Relaxed surfaces of Au2P3Ge (Pc)

Miller indices refer to the conventional cell with roughly a = 7.3 Å, b = 6.1 Å, c = 6.2 Å, beta = 122.8°. A slab's termination, or an adsorbate's site, needn't be the most stable one. Unless it was free, the lattice is the bulk crystal's, which may come from another functional.

A (100) slab (8 Au, 4 Ge and 12 P atoms), relaxed in RPBE with the first 12 atoms held:
24
Lattice="6.2403 0 0 0 6.1999 0 0 0 24.5561" pbc="T T F"
Ge 0.143 2.379 5.809
Ge 3.263 3.821 5.809
Au 4.069 1.477 6.393
Au 0.948 4.723 6.393
P 1.738 0.856 6.828
P 4.858 5.344 6.828
P 1.449 0.811 9.036
P 4.569 5.389 9.036
Au 5.301 1.552 9.443
Au 2.181 4.648 9.443
P 2.925 2.293 9.842
P 6.045 3.907 9.842
Ge 2.485 2.34 12.226
Ge 5.605 3.86 12.226
Au 0.139 1.489 12.726
Au 3.259 4.711 12.726
P 4.072 0.782 13.18
P 0.952 5.418 13.18
P 3.865 0.861 15.416
P 0.745 5.339 15.416
Au 1.448 1.595 15.769
Au 4.568 4.605 15.769
P 5.323 2.292 16.32
P 2.203 3.908 16.32

A (100) slab with H added as an adsorbate (8 Au, 4 Ge, 1 H and 12 P atoms), relaxed in RPBE with the first 12 atoms held:
25
Lattice="0 6.1999 0 -6.2403 0 0 0 0 24.5561" pbc="T T F"
P -0.98 2.293 5.724
P -4.1 3.907 5.724
Au -4.856 1.595 6.28
Au -1.736 4.605 6.28
P -2.439 0.862 6.631
P -5.559 5.337 6.631
P -2.23 0.798 8.865
P -5.35 5.402 8.865
Au -6.158 1.484 9.334
Au -3.038 4.716 9.334
Ge -3.813 2.344 9.842
Ge -0.693 3.856 9.842
P -3.355 2.275 12.224
P -0.241 3.902 12.219
Au -0.978 1.535 12.623
Au -4.1 4.63 12.64
P -4.843 0.785 13.03
P -1.717 5.375 13.06
P -4.52 0.759 15.234
P -1.461 5.305 15.273
Au -2.222 1.46 15.679
Au -5.34 4.654 15.675
Ge -6.124 2.295 16.18
Ge -3.016 3.8 16.361
H -5.84 2.008 17.702

A (100) slab with H added as an adsorbate (8 Au, 4 Ge, 1 H and 12 P atoms), relaxed in RPBE with the first 12 atoms held:
25
Lattice="0 6.1999 0 -6.2403 0 0 0 0 24.5561" pbc="T T F"
P -0.98 2.293 5.724
P -4.1 3.907 5.724
Au -4.856 1.595 6.28
Au -1.736 4.605 6.28
P -2.439 0.862 6.631
P -5.559 5.337 6.631
P -2.23 0.798 8.865
P -5.35 5.402 8.865
Au -6.158 1.484 9.334
Au -3.038 4.716 9.334
Ge -3.813 2.344 9.842
Ge -0.693 3.856 9.842
P -3.352 2.29 12.203
P -0.279 3.916 12.242
Au -4.155 4.661 12.637
Au -0.963 1.534 12.747
P -1.797 5.323 13.115
P -4.765 0.882 13.204
P -3.994 1.37 15.285
Ge -2.261 4.503 15.424
Au -1.546 2.097 15.764
Au -4.668 5.264 15.952
P -0.717 6.057 16.365
Ge -5.424 2.858 16.528
H -0.909 5.943 17.777

A (100) slab with Cl added as an adsorbate (8 Au, 1 Cl, 4 Ge and 12 P atoms), relaxed in RPBE with the first 12 atoms held:
25
Lattice="0 6.1999 0 -6.2403 0 0 0 0 24.5561" pbc="T T F"
P -0.98 2.293 5.724
P -4.1 3.907 5.724
Au -4.856 1.595 6.28
Au -1.736 4.605 6.28
P -2.439 0.862 6.631
P -5.559 5.337 6.631
P -2.23 0.798 8.865
P -5.35 5.402 8.865
Au -6.158 1.484 9.334
Au -3.038 4.716 9.334
Ge -3.813 2.344 9.842
Ge -0.693 3.856 9.842
P -3.37 2.293 12.222
P -0.241 3.92 12.228
Au -0.992 1.567 12.643
Au -4.107 4.662 12.628
P -1.732 5.407 13.031
P -4.849 0.822 13.058
P -1.402 5.438 15.232
P -4.59 0.895 15.266
Au -2.225 1.525 15.691
Au -5.364 4.741 15.685
Ge -3.032 3.88 16.153
Ge -6.148 2.395 16.378
Cl -2.668 4.286 18.323

A (100) slab with Cl added as an adsorbate (8 Au, 1 Cl, 4 Ge and 12 P atoms), relaxed in RPBE with the first 12 atoms held:
25
Lattice="0 6.1999 0 -6.2403 0 0 0 0 24.5561" pbc="T T F"
Ge -6.097 2.379 5.809
Ge -2.977 3.821 5.809
Au -2.172 1.477 6.393
Au -5.292 4.723 6.393
P -4.502 0.856 6.828
P -1.382 5.344 6.828
P -4.791 0.811 9.036
P -1.671 5.389 9.036
Au -0.939 1.552 9.443
Au -4.059 4.648 9.443
P -3.316 2.293 9.842
P -0.196 3.907 9.842
Ge -3.773 2.328 12.219
Ge -0.66 3.841 12.224
Au -6.12 1.478 12.736
Au -2.999 4.702 12.738
P -2.195 0.783 13.192
P -5.306 5.395 13.197
P -2.45 0.886 15.417
P -5.644 5.426 15.395
Au -4.911 1.595 15.783
Au -1.731 4.628 15.777
P -4.104 3.911 16.142
P -1.023 2.296 16.349
Cl -4.387 4.237 18.194

A (100) slab (8 Au, 4 Ge and 12 P atoms), relaxed in RPBE with the first 12 atoms held:
24
Lattice="0 6.1999 0 -6.2403 0 0 0 0 24.5561" pbc="T T F"
P -0.98 2.293 5.724
P -4.1 3.907 5.724
Au -4.856 1.595 6.28
Au -1.736 4.605 6.28
P -2.439 0.862 6.631
P -5.559 5.337 6.631
P -2.23 0.798 8.865
P -5.35 5.402 8.865
Au -6.158 1.484 9.334
Au -3.038 4.716 9.334
Ge -3.813 2.344 9.842
Ge -0.693 3.856 9.842
P -3.342 2.214 12.23
P -0.195 3.894 12.199
Au -0.936 1.542 12.603
Au -4.061 4.551 12.729
P -1.673 5.387 12.99
P -4.828 0.75 13.072
P -1.418 5.442 15.222
P -4.617 0.896 15.29
Ge -3.136 3.807 15.473
Au -2.216 1.509 15.617
Au -5.417 4.751 15.684
Ge -6.163 2.413 16.37

A (100) slab with H added as an adsorbate (8 Au, 4 Ge, 1 H and 12 P atoms), relaxed in RPBE with the first 12 atoms held:
25
Lattice="0 6.1999 0 -6.2403 0 0 0 0 24.5561" pbc="T T F"
Ge -6.097 2.379 5.809
Ge -2.977 3.821 5.809
Au -2.172 1.477 6.393
Au -5.292 4.723 6.393
P -4.502 0.856 6.828
P -1.382 5.344 6.828
P -4.791 0.811 9.036
P -1.671 5.389 9.036
Au -0.939 1.552 9.443
Au -4.059 4.648 9.443
P -3.316 2.293 9.842
P -0.196 3.907 9.842
Ge -3.786 2.341 12.22
Ge -0.658 3.855 12.221
Au -6.126 1.475 12.723
Au -3.01 4.703 12.734
P -2.197 0.781 13.176
P -5.321 5.402 13.212
P -2.517 0.792 15.383
P -5.56 5.325 15.45
Au -4.845 1.578 15.793
Au -1.793 4.631 15.794
P -0.981 2.311 16.05
P -4.138 3.914 16.381
H -1.192 2.098 17.45

A (100) slab with H added as an adsorbate (8 Au, 4 Ge, 1 H and 12 P atoms), relaxed in RPBE with the first 12 atoms held:
25
Lattice="0 6.1999 0 -6.2403 0 0 0 0 24.5561" pbc="T T F"
P -0.98 2.293 5.724
P -4.1 3.907 5.724
Au -4.856 1.595 6.28
Au -1.736 4.605 6.28
P -2.439 0.862 6.631
P -5.559 5.337 6.631
P -2.23 0.798 8.865
P -5.35 5.402 8.865
Au -6.158 1.484 9.334
Au -3.038 4.716 9.334
Ge -3.813 2.344 9.842
Ge -0.693 3.856 9.842
P -3.317 2.229 12.235
P -0.175 3.91 12.189
Au -0.91 1.55 12.58
Au -4.044 4.539 12.752
P -1.641 5.402 13.003
P -4.816 0.749 13.058
P -1.393 5.457 15.239
P -4.558 0.848 15.271
Ge -3.102 3.83 15.467
Au -2.208 1.515 15.622
Au -5.385 4.758 15.727
Ge -6.139 2.39 16.236
H -5.876 2.059 17.752

A (100) slab (8 Au, 4 Ge and 12 P atoms), relaxed in RPBE with the first 12 atoms held:
24
Lattice="0 6.1999 0 -6.2403 0 0 0 0 24.5561" pbc="T T F"
P -0.98 2.293 5.724
P -4.1 3.907 5.724
Au -4.856 1.595 6.28
Au -1.736 4.605 6.28
P -2.439 0.862 6.631
P -5.559 5.337 6.631
P -2.23 0.798 8.865
P -5.35 5.402 8.865
Au -6.158 1.484 9.334
Au -3.038 4.716 9.334
Ge -3.813 2.344 9.842
Ge -0.693 3.856 9.842
P -3.405 2.248 12.244
P -0.218 3.878 12.197
Au -1.026 1.512 12.604
Au -4.087 4.638 12.74
P -4.92 0.841 13.106
P -1.64 5.304 13.173
P -0.912 4.876 15.293
Ge -5.364 1.564 15.463
Au -4.8 4.123 15.725
Au -1.678 0.86 15.96
Ge -2.49 3.227 16.007
P -3.941 0.081 16.651
